Relaxed structures from a DFT study of O on C's site at the Si core of the basal 30° Shockley partial in SiC (P63mc)

They can include metastable forms and reference structures, such as a clean host or a free molecule. Learned potentials proposed many of the starting structures, and made any amorphous part.

The defect in the dipole's cell (C447OSi448, charge +1, net moment 1 μB), relaxed in r2SCAN:
896
Lattice="19.1785 -20.1684 -0.681 18.2296 20.1684 0.7312 0 0 12.3107" pbc="T T T"
C 20.72 -0.313 0.017
Si 11.87 0.265 0.047
Si 17.149 0.311 0.033
Si 20.82 -2.202 0.133
C 15.399 -0.33 0.088
C 17.269 -17.955 0.195
Si 20.835 -17.333 0.196
C 20.897 -5.355 0.24
Si 19.105 -4.729 0.229
C 19.055 -2.834 0.159
C 24.424 -2.811 0.176
Si 15.493 -2.218 0.194
Si 26.193 -2.166 0.186
C 15.553 -15.429 0.291
C 20.886 -15.443 0.25
Si 19.115 -14.807 0.263
C 19.14 -12.913 0.293
C 24.5 -12.931 0.312
Si 15.587 -12.281 0.329
Si 20.926 -12.291 0.292
C 15.593 -10.399 0.328
C 20.931 -10.4 0.302
Si 17.37 -9.769 0.303
Si 22.713 -9.768 0.32
C 17.362 -7.877 0.285
C 22.705 -7.866 0.312
Si 15.582 -7.257 0.3
Si 20.917 -7.247 0.281
C 15.563 -5.373 0.272
C 26.268 -5.333 0.334
Si 13.782 -4.753 0.313
Si 24.465 -4.711 0.268
C 13.743 -2.861 0.277
Si 10.249 -2.317 0.338
C 13.807 -12.895 0.37
C 10.256 -10.386 0.431
C 26.286 -10.412 0.379
Si 12.036 -9.768 0.379
Si 28.069 -9.782 0.443
C 12.032 -7.888 0.359
Si 10.252 -7.281 0.42
Si 26.277 -7.238 0.376
C 10.248 -5.411 0.423
C 28.063 -7.87 0.464
Si 8.477 -4.783 0.496
Si 29.894 -4.757 0.503
C 8.485 -2.905 0.536
C 29.94 -2.872 0.532
C 31.675 -5.369 0.585
Si 4.996 -2.222 0.649
Si 8.666 0.247 0.591
C 3.216 -2.845 0.664
Si 31.737 -2.213 0.679
C 5.07 -0.328 0.748
Si 3.323 0.311 0.776
Si 35.419 0.324 0.839
C 31.848 -0.305 0.867
Si 30.163 0.395 0.89
C 3.423 2.201 0.873
Si 7.05 2.784 0.937
C 8.848 2.113 0.989
C 30.21 2.26 1.039
Si 33.745 2.854 0.967
C 7.09 4.681 0.995
Si 5.303 5.334 0.964
Si 7.111 7.852 1.037
Si 10.699 5.292 1.12
Si 32.023 5.389 1.075
C 10.69 7.207 1.12
Si 28.485 2.987 1.155
C 28.492 4.833 1.174
Si 26.709 5.427 1.249
C 26.709 7.301 1.238
Si 12.473 7.847 1.203
Si 28.487 7.913 1.178
C 12.464 9.749 1.211
Si 24.925 10.402 1.23
C 24.927 12.282 1.225
Si 12.475 12.906 1.239
C 25.009 2.25 1.33
C 12.499 4.682 1.258
C 23.188 4.751 1.328
Si 16.079 5.348 1.328
Si 21.406 5.372 1.346
C 16.054 7.244 1.282
C 21.386 7.264 1.312
Si 17.829 7.875 1.304
Si 23.154 7.898 1.288
C 17.817 9.764 1.291
C 23.149 9.776 1.268
Si 14.25 10.383 1.258
Si 19.596 10.398 1.292
C 14.254 12.283 1.276
C 19.601 12.292 1.299
Si 17.825 12.913 1.306
Si 23.156 12.91 1.271
C 17.848 14.804 1.336
C 23.171 14.792 1.301
Si 16.078 15.436 1.333
Si 21.407 15.431 1.336
C 14.344 2.189 1.423
C 19.712 2.214 1.432
Si 12.526 2.784 1.354
Si 17.921 2.836 1.429
Si 23.227 2.865 1.38
C 17.869 4.725 1.36
C 16.125 17.334 1.395
Si 17.919 17.963 1.414
C 23.365 -0.303 1.541
Si 19.813 0.32 1.539
Si 25.09 0.354 1.451
C 17.996 19.859 1.495
C 18.065 -0.322 1.577
Si 14.455 0.298 1.601
C 19.929 -17.959 1.721
Si 18.169 -17.325 1.742
C 16.396 -2.845 1.733
C 21.733 -2.825 1.695
Si 18.152 -2.21 1.687
Si 23.502 -2.192 1.689
C 12.665 -0.351 1.695
C 18.215 -15.438 1.797
Si 16.45 -14.798 1.829
Si 21.793 -14.817 1.798
C 21.817 -12.918 1.829
Si 18.253 -12.287 1.837
Si 23.606 -12.299 1.849
C 18.26 -10.4 1.841
Si 20.039 -9.768 1.838
C 14.694 -7.877 1.848
C 20.03 -7.872 1.823
Si 18.248 -7.252 1.816
C 18.226 -5.364 1.78
C 23.58 -5.341 1.814
Si 16.441 -4.737 1.793
Si 21.78 -4.722 1.773
C 27.13 -2.814 1.789
Si 12.829 -2.233 1.808
C 16.471 -12.908 1.859
Si 12.925 -12.264 1.919
C 12.928 -10.391 1.91
C 23.608 -10.402 1.866
Si 14.703 -9.765 1.87
Si 25.391 -9.771 1.909
C 25.385 -7.86 1.912
Si 12.913 -7.262 1.885
Si 23.595 -7.239 1.856
C 12.894 -5.376 1.868
Si 11.113 -4.755 1.945
Si 27.154 -4.722 1.886
Si 9.363 -9.769 1.979
C 9.361 -7.895 1.964
Si 7.587 -7.273 2.024
Si 28.961 -7.246 2.022
C 7.596 -5.399 2.046
C 28.963 -5.335 2.026
C 11.067 -2.83 1.951
Si 28.949 -2.355 2.004
Si 5.836 -4.749 2.105
Si 32.576 -4.728 2.148
Si 7.663 -2.259 2.117
C 5.873 -2.856 2.163
C 32.62 -2.822 2.216
Si 2.345 -2.209 2.214
C 7.825 -0.368 2.195
Si 34.426 -2.201 2.259
C 2.415 -0.314 2.292
Si 0.665 0.319 2.316
Si 6.024 0.286 2.277
C 34.513 -0.303 2.366
Si 32.769 0.346 2.409
Si 27.672 0.564 2.376
C 6.124 2.173 2.444
Si 4.343 2.818 2.43
C 32.848 2.23 2.504
C 4.393 4.71 2.487
O 29.393 0.16 2.604
Si 9.781 2.724 2.619
Si 31.11 2.896 2.582
C 9.792 4.643 2.624
C 31.129 4.77 2.623
Si 8.001 5.304 2.558
C 8.008 7.216 2.582
Si 9.793 7.842 2.649
C 27.631 2.37 2.727
Si 29.372 5.434 2.704
C 29.377 7.305 2.71
C 9.786 9.748 2.674
Si 11.569 10.383 2.74
Si 25.854 2.923 2.84
C 25.832 4.793 2.807
Si 13.397 5.326 2.799
C 13.376 7.228 2.758
C 24.045 7.282 2.825
Si 15.155 7.863 2.809
Si 20.494 7.884 2.848
Si 25.817 7.909 2.782
C 15.143 9.757 2.804
C 20.485 9.77 2.83
C 25.815 9.781 2.762
Si 16.925 10.393 2.827
Si 22.261 10.403 2.811
C 11.567 12.292 2.764
C 16.929 12.291 2.84
C 22.265 12.291 2.812
Si 15.15 12.912 2.825
Si 20.493 12.915 2.839
C 11.608 2.135 2.896
C 22.363 2.227 2.936
C 15.194 4.712 2.868
C 20.531 4.735 2.897
Si 18.748 5.36 2.892
Si 24.055 5.399 2.851
C 18.723 7.254 2.851
C 15.172 14.808 2.855
C 20.513 14.802 2.869
Si 18.746 15.435 2.885
C 18.79 17.33 2.942
C 26.115 -0.261 3.014
C 17.042 2.205 2.977
Si 15.242 2.823 2.951
Si 20.58 2.847 2.957
C 15.408 -0.334 3.133
C 20.708 -0.313 3.096
Si 17.154 0.31 3.091
Si 22.454 0.334 3.055
C 19.053 -2.834 3.24
Si 20.816 -2.201 3.214
C 17.27 -17.953 3.273
Si 20.837 -17.333 3.272
C 20.887 -15.443 3.328
Si 19.115 -14.807 3.34
C 15.563 -5.374 3.347
C 20.896 -5.355 3.319
Si 19.104 -4.729 3.308
C 13.744 -2.865 3.333
C 24.447 -2.794 3.262
Si 15.493 -2.221 3.259
Si 26.234 -2.15 3.278
Si 11.793 0.254 3.296
C 15.554 -15.426 3.369
C 13.808 -12.892 3.448
C 19.14 -12.913 3.371
C 24.499 -12.928 3.39
Si 15.588 -12.28 3.406
Si 20.926 -12.291 3.369
C 15.593 -10.398 3.403
C 20.931 -10.4 3.379
Si 17.37 -9.769 3.38
Si 22.713 -9.769 3.399
C 12.033 -7.888 3.436
C 17.362 -7.877 3.361
C 22.704 -7.867 3.391
Si 15.583 -7.258 3.377
Si 20.917 -7.247 3.36
C 26.272 -5.325 3.433
Si 13.783 -4.755 3.385
Si 24.473 -4.702 3.352
C 10.256 -10.383 3.51
C 26.286 -10.41 3.458
Si 12.036 -9.767 3.456
Si 28.069 -9.779 3.523
C 28.064 -7.865 3.545
Si 10.252 -7.283 3.488
Si 26.278 -7.233 3.465
C 10.247 -5.413 3.493
Si 8.475 -4.789 3.585
Si 29.878 -4.698 3.596
C 8.473 -2.916 3.646
C 29.895 -2.755 3.623
Si 10.229 -2.315 3.598
C 31.658 -5.342 3.66
C 3.216 -2.844 3.736
Si 4.997 -2.222 3.719
Si 31.723 -2.175 3.748
C 5.08 -0.327 3.791
Si 3.327 0.311 3.834
Si 8.593 0.261 3.841
C 31.838 -0.27 3.927
Si 35.423 0.326 3.916
C 3.426 2.2 3.948
Si 7.036 2.8 4.022
Si 33.747 2.858 4.049
Si 5.3 5.339 4.042
Si 30.171 0.492 4.115
C 8.812 2.137 4.085
C 7.082 4.692 4.074
Si 7.111 7.853 4.115
C 10.218 -0.506 4.16
C 30.23 2.323 4.154
Si 10.701 5.293 4.195
Si 32.025 5.393 4.158
C 10.691 7.208 4.197
Si 28.475 2.96 4.254
C 12.505 4.686 4.329
C 28.487 4.822 4.256
Si 26.71 5.428 4.328
C 26.709 7.302 4.315
Si 12.474 7.848 4.28
Si 28.486 7.917 4.257
C 12.464 9.75 4.289
C 23.149 9.778 4.345
Si 14.247 10.388 4.335
Si 24.925 10.404 4.308
C 24.927 12.284 4.302
Si 12.465 12.921 4.316
Si 23.156 12.91 4.346
C 25.006 2.258 4.399
Si 12.539 2.794 4.426
C 17.868 4.724 4.438
C 23.186 4.753 4.405
Si 16.078 5.347 4.406
Si 21.406 5.373 4.423
C 16.053 7.244 4.361
C 21.386 7.264 4.389
Si 17.828 7.875 4.382
Si 23.153 7.899 4.365
C 17.817 9.765 4.369
Si 19.596 10.399 4.37
C 14.247 12.293 4.354
C 19.6 12.292 4.377
Si 17.825 12.914 4.384
C 17.847 14.805 4.414
C 23.171 14.793 4.373
Si 16.077 15.438 4.41
Si 21.407 15.431 4.411
Si 25.126 0.366 4.514
C 14.36 2.191 4.495
C 19.709 2.214 4.511
Si 17.918 2.834 4.508
Si 23.227 2.865 4.454
C 16.124 17.335 4.47
Si 17.919 17.964 4.491
C 23.377 -0.292 4.59
Si 19.802 0.319 4.617
C 17.998 19.859 4.573
C 18.047 -0.32 4.657
Si 14.539 0.297 4.664
C 19.932 -17.96 4.799
Si 18.17 -17.327 4.821
C 16.385 -2.841 4.812
C 21.736 -2.822 4.77
Si 18.145 -2.209 4.765
Si 23.505 -2.179 4.762
C 12.849 -0.366 4.752
C 18.216 -15.438 4.875
Si 16.45 -14.798 4.909
Si 21.79 -14.813 4.877
C 16.47 -12.907 4.938
C 21.816 -12.916 4.907
Si 18.253 -12.287 4.915
Si 23.605 -12.299 4.928
C 18.259 -10.4 4.919
C 23.608 -10.402 4.944
Si 14.708 -9.771 4.948
Si 20.038 -9.769 4.915
C 14.705 -7.889 4.926
C 20.029 -7.872 4.901
Si 18.246 -7.251 4.894
Si 23.595 -7.238 4.933
C 12.928 -5.416 4.946
C 18.222 -5.363 4.858
C 23.58 -5.34 4.89
Si 16.436 -4.736 4.872
Si 21.781 -4.72 4.85
C 27.191 -2.736 4.887
Si 12.874 -2.26 4.882
Si 12.926 -12.263 4.999
C 12.929 -10.389 4.989
Si 25.391 -9.77 4.988
C 9.364 -7.887 5.043
C 25.384 -7.859 4.993
Si 12.93 -7.282 4.963
Si 11.153 -4.835 5.019
Si 27.182 -4.67 4.972
C 11.168 -3.007 5.021
Si 9.364 -9.765 5.058
Si 7.586 -7.275 5.103
Si 28.963 -7.23 5.098
C 7.588 -5.404 5.126
C 28.969 -5.315 5.107
Si 5.826 -4.755 5.183
Si 32.574 -4.719 5.223
C 5.841 -2.869 5.242
Si 7.6 -2.251 5.199
Si 29.008 -2.134 5.183
C 32.615 -2.816 5.28
Si 2.351 -2.209 5.291
Si 34.424 -2.199 5.332
C 7.613 -0.358 5.295
C 2.434 -0.314 5.369
C 34.519 -0.302 5.437
Si 0.673 0.318 5.393
Si 5.927 0.302 5.368
C 29.153 -0.235 5.483
Si 32.779 0.346 5.483
C 6.1 2.187 5.524
Si 4.333 2.83 5.51
C 32.853 2.234 5.585
C 4.387 4.718 5.565
Si 8.003 5.306 5.635
Si 9.8 2.737 5.686
Si 31.117 2.914 5.679
C 9.798 4.65 5.701
C 31.135 4.784 5.711
C 8.008 7.217 5.66
Si 9.794 7.843 5.727
C 27.594 2.387 5.794
Si 29.374 5.439 5.778
C 13.375 7.227 5.836
C 29.378 7.308 5.786
C 9.787 9.75 5.751
C 25.815 9.783 5.84
Si 11.568 10.388 5.817
C 11.566 12.3 5.841
C 10.244 -0.515 5.9
Si 25.836 2.937 5.911
C 15.192 4.712 5.948
C 25.823 4.803 5.886
Si 13.395 5.323 5.879
Si 24.05 5.404 5.929
C 18.723 7.255 5.928
C 24.042 7.286 5.903
Si 15.154 7.863 5.887
Si 20.494 7.885 5.925
Si 25.816 7.911 5.86
C 15.142 9.759 5.881
C 20.486 9.771 5.908
Si 16.924 10.393 5.905
Si 22.261 10.404 5.889
C 16.927 12.292 5.917
C 22.266 12.293 5.889
Si 15.148 12.915 5.903
Si 20.493 12.915 5.916
C 15.169 14.811 5.931
C 20.514 14.803 5.946
C 11.639 2.153 5.956
C 22.367 2.228 6.013
Si 15.238 2.822 6.032
Si 20.582 2.847 6.034
C 20.532 4.735 5.974
Si 18.748 5.36 5.969
Si 18.747 15.436 5.962
C 18.792 17.332 6.019
C 25.956 -0.286 6.06
Si 22.464 0.334 6.119
C 17.04 2.206 6.06
C 15.399 -0.33 6.244
C 20.715 -0.313 6.168
Si 11.87 0.265 6.203
Si 17.149 0.311 6.189
Si 27.584 0.572 6.153
C 19.054 -2.834 6.314
C 24.432 -2.803 6.338
Si 15.493 -2.218 6.349
Si 20.818 -2.201 6.289
Si 26.205 -2.143 6.349
C 17.271 -17.955 6.352
Si 20.835 -17.333 6.352
C 15.554 -15.427 6.45
C 20.886 -15.443 6.406
Si 19.115 -14.808 6.419
C 19.14 -12.913 6.449
Si 20.926 -12.291 6.447
C 17.362 -7.877 6.44
Si 20.916 -7.246 6.437
C 15.562 -5.373 6.428
C 20.896 -5.355 6.396
Si 19.104 -4.729 6.384
Si 24.469 -4.702 6.428
C 13.743 -2.861 6.432
C 13.808 -12.89 6.53
C 24.501 -12.93 6.468
Si 15.588 -12.279 6.487
C 15.593 -10.398 6.484
C 20.931 -10.4 6.457
C 26.288 -10.409 6.535
Si 12.036 -9.767 6.536
Si 17.37 -9.768 6.459
Si 22.712 -9.767 6.476
C 12.032 -7.888 6.514
C 22.704 -7.865 6.469
Si 15.582 -7.257 6.455
Si 26.281 -7.22 6.539
C 26.277 -5.305 6.504
Si 13.782 -4.753 6.468
Si 10.249 -2.317 6.493
C 10.256 -10.385 6.588
Si 28.07 -9.774 6.598
C 28.065 -7.858 6.619
Si 10.252 -7.281 6.575
C 10.248 -5.411 6.578
C 31.666 -5.345 6.739
Si 8.477 -4.783 6.652
Si 29.889 -4.696 6.678
C 8.485 -2.905 6.691
C 29.928 -2.788 6.722
Si 8.666 0.247 6.747
C 3.215 -2.845 6.819
Si 4.995 -2.222 6.805
Si 31.745 -2.187 6.831
C 5.07 -0.328 6.903
Si 3.322 0.311 6.932
C 31.874 -0.29 6.992
Si 35.42 0.324 6.994
C 3.423 2.201 7.029
Si 30.144 0.362 7.077
C 8.847 2.113 7.144
Si 7.05 2.784 7.093
Si 33.748 2.855 7.128
C 7.09 4.682 7.15
Si 5.303 5.334 7.119
C 30.205 2.257 7.194
Si 32.025 5.395 7.242
Si 7.112 7.854 7.193
Si 28.482 2.985 7.314
C 28.492 4.836 7.33
Si 10.699 5.293 7.276
C 10.691 7.208 7.276
Si 28.487 7.913 7.336
C 12.499 4.682 7.413
Si 26.709 5.428 7.405
C 16.054 7.245 7.437
C 26.709 7.302 7.393
Si 12.473 7.849 7.358
Si 23.153 7.899 7.443
C 12.464 9.752 7.366
C 17.817 9.765 7.446
C 23.149 9.777 7.424
Si 14.247 10.388 7.413
Si 19.596 10.399 7.448
Si 24.925 10.402 7.387
C 14.249 12.292 7.431
C 24.927 12.282 7.381
Si 12.469 12.922 7.394
Si 23.156 12.91 7.426
C 25.004 2.252 7.481
Si 12.526 2.784 7.51
Si 23.226 2.866 7.534
C 17.869 4.725 7.515
C 23.185 4.753 7.483
Si 16.079 5.348 7.483
Si 21.405 5.373 7.502
C 21.385 7.264 7.467
Si 17.829 7.875 7.459
C 19.6 12.293 7.454
Si 17.824 12.915 7.461
C 17.847 14.806 7.49
C 23.171 14.792 7.456
Si 16.075 15.438 7.487
Si 21.407 15.431 7.491
C 16.121 17.336 7.546
Si 25.075 0.353 7.604
C 14.344 2.189 7.579
C 19.713 2.215 7.588
Si 17.922 2.836 7.585
Si 17.917 17.964 7.567
C 17.997 19.859 7.649
C 18.066 -0.322 7.733
C 23.349 -0.3 7.688
Si 19.813 0.32 7.694
C 21.731 -2.825 7.85
Si 18.152 -2.21 7.842
Si 23.5 -2.186 7.843
Si 14.455 0.298 7.757
C 19.929 -17.96 7.877
Si 18.169 -17.327 7.899
C 18.225 -5.364 7.935
Si 16.441 -4.737 7.949
Si 21.78 -4.721 7.928
C 16.396 -2.845 7.888
C 12.665 -0.351 7.85
C 18.216 -15.439 7.953
Si 16.45 -14.8 7.987
Si 21.793 -14.817 7.954
C 16.472 -12.909 8.016
C 21.818 -12.918 7.984
Si 18.253 -12.287 7.993
Si 23.606 -12.298 8.004
C 18.26 -10.4 7.996
C 23.608 -10.401 8.021
Si 14.703 -9.766 8.025
Si 20.038 -9.769 7.993
C 14.694 -7.877 8.004
C 20.029 -7.873 7.978
Si 12.913 -7.262 8.041
Si 18.247 -7.252 7.972
Si 23.595 -7.237 8.011
C 12.894 -5.376 8.024
C 23.58 -5.339 7.969
Si 27.187 -4.663 8.047
C 27.204 -2.725 7.961
Si 12.829 -2.233 7.964
Si 12.924 -12.265 8.078
C 12.927 -10.391 8.067
Si 9.363 -9.769 8.135
Si 25.392 -9.768 8.063
C 9.361 -7.895 8.12
C 25.385 -7.855 8.066
Si 11.113 -4.755 8.1
C 11.067 -2.83 8.107
Si 7.587 -7.273 8.179
Si 28.963 -7.231 8.176
C 7.596 -5.399 8.201
C 28.972 -5.32 8.186
Si 5.836 -4.749 8.26
Si 32.577 -4.724 8.303
C 5.873 -2.856 8.318
Si 7.663 -2.259 8.272
Si 29.045 -2.163 8.275
C 32.625 -2.823 8.368
Si 2.344 -2.209 8.369
Si 34.427 -2.201 8.414
C 7.824 -0.368 8.35
C 2.414 -0.314 8.448
Si 6.024 0.286 8.432
C 34.517 -0.305 8.52
Si 0.663 0.318 8.472
Si 27.635 0.555 8.511
C 29.273 -0.293 8.611
Si 32.765 0.334 8.56
C 6.124 2.173 8.599
Si 4.343 2.817 8.585
C 4.394 4.71 8.642
C 32.846 2.223 8.659
Si 31.098 2.872 8.735
Si 8.001 5.304 8.713
C 8.008 7.216 8.737
Si 9.781 2.724 8.774
C 9.792 4.642 8.779
C 31.127 4.757 8.781
Si 9.793 7.843 8.803
C 9.787 9.75 8.827
C 27.624 2.37 8.875
Si 29.371 5.426 8.862
C 13.377 7.229 8.912
C 29.377 7.3 8.867
Si 25.817 7.907 8.938
C 25.815 9.78 8.918
Si 11.569 10.387 8.894
C 11.567 12.298 8.918
Si 25.854 2.921 8.99
C 15.194 4.712 9.023
C 25.83 4.792 8.961
Si 13.397 5.326 8.953
Si 18.748 5.36 9.047
Si 24.055 5.399 9.006
C 18.723 7.254 9.006
C 24.044 7.283 8.98
Si 15.155 7.864 8.964
Si 20.494 7.884 9.003
C 15.143 9.758 8.958
C 20.485 9.77 8.985
Si 16.925 10.393 8.982
Si 22.261 10.403 8.967
C 16.929 12.291 8.995
C 22.265 12.291 8.967
Si 15.15 12.913 8.98
Si 20.493 12.915 8.994
C 15.173 14.808 9.01
C 20.512 14.802 9.024
Si 18.745 15.435 9.039
C 11.608 2.134 9.052
C 17.043 2.205 9.133
C 22.364 2.228 9.093
Si 15.242 2.823 9.106
Si 20.581 2.847 9.113
C 20.531 4.735 9.053
C 18.788 17.33 9.097
C 26.063 -0.25 9.158
Si 17.154 0.31 9.246
Si 22.455 0.334 9.21
C 15.408 -0.334 9.288
C 20.709 -0.313 9.254
C 17.268 -17.957 9.429
Si 20.837 -17.334 9.428
C 19.052 -2.834 9.395
C 24.448 -2.793 9.413
Si 15.493 -2.221 9.415
Si 20.815 -2.201 9.368
Si 26.233 -2.126 9.428
C 15.553 -15.432 9.526
C 20.888 -15.444 9.483
Si 19.116 -14.808 9.496
C 19.141 -12.913 9.526
C 24.499 -12.928 9.545
Si 20.926 -12.291 9.524
C 20.931 -10.4 9.534
Si 17.37 -9.769 9.536
C 17.362 -7.878 9.516
C 22.703 -7.868 9.545
Si 15.583 -7.258 9.533
Si 20.916 -7.247 9.515
C 15.563 -5.374 9.502
C 20.895 -5.356 9.474
Si 13.783 -4.755 9.541
Si 19.103 -4.729 9.463
Si 24.475 -4.698 9.503
C 13.744 -2.865 9.489
Si 11.793 0.254 9.451
C 13.807 -12.898 9.604
Si 15.587 -12.282 9.561
C 15.592 -10.4 9.558
C 26.287 -10.412 9.611
Si 12.036 -9.768 9.611
Si 22.712 -9.769 9.553
C 12.032 -7.888 9.591
Si 10.251 -7.283 9.643
Si 26.281 -7.224 9.613
C 10.247 -5.413 9.649
C 26.279 -5.308 9.577
C 10.256 -10.385 9.665
Si 28.069 -9.779 9.674
C 28.063 -7.867 9.694
Si 8.475 -4.789 9.741
C 31.669 -5.354 9.818
Si 29.89 -4.713 9.76
C 8.473 -2.916 9.802
C 29.932 -2.81 9.817
Si 10.229 -2.315 9.754
C 3.216 -2.844 9.891
Si 4.997 -2.222 9.874
Si 31.745 -2.193 9.917
C 5.079 -0.328 9.947
Si 3.326 0.311 9.989
Si 8.593 0.261 9.996
C 31.861 -0.296 10.089
Si 35.418 0.322 10.073
C 3.426 2.2 10.103
Si 30.117 0.355 10.158
C 8.812 2.137 10.24
Si 7.036 2.8 10.178
Si 33.743 2.85 10.201
C 7.082 4.692 10.229
Si 5.3 5.339 10.197
C 10.218 -0.506 10.316
C 30.209 2.241 10.277
Si 10.701 5.293 10.35
Si 32.022 5.384 10.31
Si 7.111 7.852 10.27
Si 28.478 2.926 10.4
C 28.487 4.8 10.413
C 10.691 7.207 10.351
Si 12.474 7.847 10.435
Si 28.486 7.913 10.412
C 12.465 9.749 10.443
C 12.505 4.686 10.484
Si 26.713 5.418 10.482
C 16.053 7.243 10.515
C 21.386 7.264 10.544
C 26.711 7.296 10.471
Si 17.829 7.874 10.537
Si 23.154 7.898 10.52
C 17.817 9.764 10.524
C 23.149 9.777 10.501
Si 14.248 10.386 10.49
Si 19.596 10.398 10.526
Si 24.925 10.403 10.463
C 14.251 12.289 10.509
C 19.601 12.292 10.532
C 24.927 12.283 10.457
Si 12.471 12.916 10.473
Si 17.826 12.914 10.539
Si 23.156 12.91 10.501
C 23.171 14.793 10.529
C 25.009 2.259 10.558
Si 12.539 2.794 10.581
Si 23.23 2.865 10.61
C 17.868 4.724 10.594
C 23.187 4.752 10.561
Si 16.078 5.346 10.561
Si 21.407 5.373 10.579
C 17.848 14.804 10.569
Si 16.078 15.436 10.565
Si 21.407 15.431 10.566
C 16.125 17.334 10.627
Si 17.918 17.963 10.647
Si 25.129 0.37 10.67
C 14.36 2.191 10.651
C 19.71 2.214 10.667
Si 17.919 2.834 10.663
C 17.995 19.858 10.731
C 18.049 -0.32 10.814
C 23.381 -0.293 10.754
Si 14.54 0.297 10.819
Si 19.804 0.319 10.775
C 21.734 -2.823 10.923
Si 18.145 -2.209 10.92
Si 23.502 -2.182 10.913
C 12.849 -0.366 10.907
C 19.932 -17.961 10.954
Si 18.17 -17.328 10.975
C 18.216 -15.439 11.03
Si 21.79 -14.813 11.032
Si 18.245 -7.252 11.049
C 18.222 -5.363 11.013
C 23.579 -5.343 11.04
Si 16.436 -4.736 11.027
Si 21.781 -4.721 11.003
C 16.385 -2.841 10.967
C 27.195 -2.742 11.042
Si 12.875 -2.26 11.037
Si 16.45 -14.8 11.062
C 16.471 -12.909 11.092
C 21.816 -12.917 11.062
Si 18.253 -12.287 11.07
Si 23.605 -12.3 11.083
C 12.928 -10.391 11.143
C 18.259 -10.4 11.074
C 23.607 -10.403 11.099
Si 14.707 -9.772 11.103
Si 20.038 -9.769 11.071
Si 25.391 -9.773 11.139
C 14.705 -7.89 11.081
C 20.029 -7.873 11.056
C 25.383 -7.863 11.139
Si 12.93 -7.282 11.118
Si 23.594 -7.24 11.085
C 12.928 -5.416 11.101
Si 27.183 -4.681 11.123
Si 12.925 -12.266 11.152
Si 9.364 -9.766 11.212
C 9.363 -7.887 11.198
Si 28.959 -7.248 11.25
Si 11.153 -4.835 11.174
C 11.168 -3.007 11.176
Si 7.586 -7.275 11.258
C 7.588 -5.404 11.281
C 28.965 -5.348 11.256
Si 5.826 -4.755 11.339
Si 29.021 -2.175 11.343
Si 32.58 -4.732 11.381
C 5.84 -2.869 11.398
C 32.629 -2.83 11.45
Si 7.6 -2.251 11.354
Si 2.351 -2.209 11.447
Si 34.429 -2.205 11.494
C 7.613 -0.358 11.45
C 2.433 -0.314 11.524
Si 0.672 0.317 11.549
Si 5.927 0.302 11.523
C 34.513 -0.307 11.603
Si 32.766 0.332 11.63
C 29.191 -0.28 11.691
C 6.1 2.187 11.68
C 32.847 2.22 11.739
Si 4.333 2.829 11.665
C 4.387 4.718 11.72
Si 9.8 2.737 11.842
Si 31.105 2.88 11.798
Si 8.003 5.305 11.79
C 8.008 7.216 11.815
C 9.798 4.649 11.856
C 31.128 4.76 11.856
Si 29.373 5.429 11.927
C 29.378 7.301 11.94
Si 9.793 7.841 11.881
C 9.786 9.748 11.905
C 27.603 2.351 11.959
C 25.828 4.793 12.042
Si 13.395 5.323 12.034
C 13.375 7.226 11.991
Si 15.155 7.862 12.042
Si 25.818 7.908 12.014
C 15.143 9.755 12.036
C 25.816 9.781 11.995
Si 11.569 10.383 11.972
Si 22.261 10.403 12.044
C 11.568 12.291 11.996
C 22.266 12.292 12.045
C 10.244 -0.515 12.055
C 11.639 2.153 12.111
Si 25.846 2.925 12.068
C 15.192 4.711 12.104
C 20.533 4.734 12.13
Si 18.749 5.36 12.124
Si 24.054 5.4 12.084
C 18.723 7.254 12.083
C 24.044 7.283 12.058
Si 20.495 7.884 12.081
C 20.486 9.77 12.063
Si 16.925 10.391 12.06
C 16.93 12.289 12.072
Si 15.152 12.91 12.058
Si 20.494 12.915 12.071
C 15.175 14.805 12.088
C 20.514 14.802 12.101
Si 18.747 15.435 12.117
C 25.984 -0.289 12.234
C 17.04 2.205 12.215
C 22.369 2.227 12.17
Si 15.238 2.822 12.187
Si 20.583 2.846 12.19
C 18.793 17.331 12.176
Si 22.47 0.334 12.278
Si 27.632 0.528 12.327
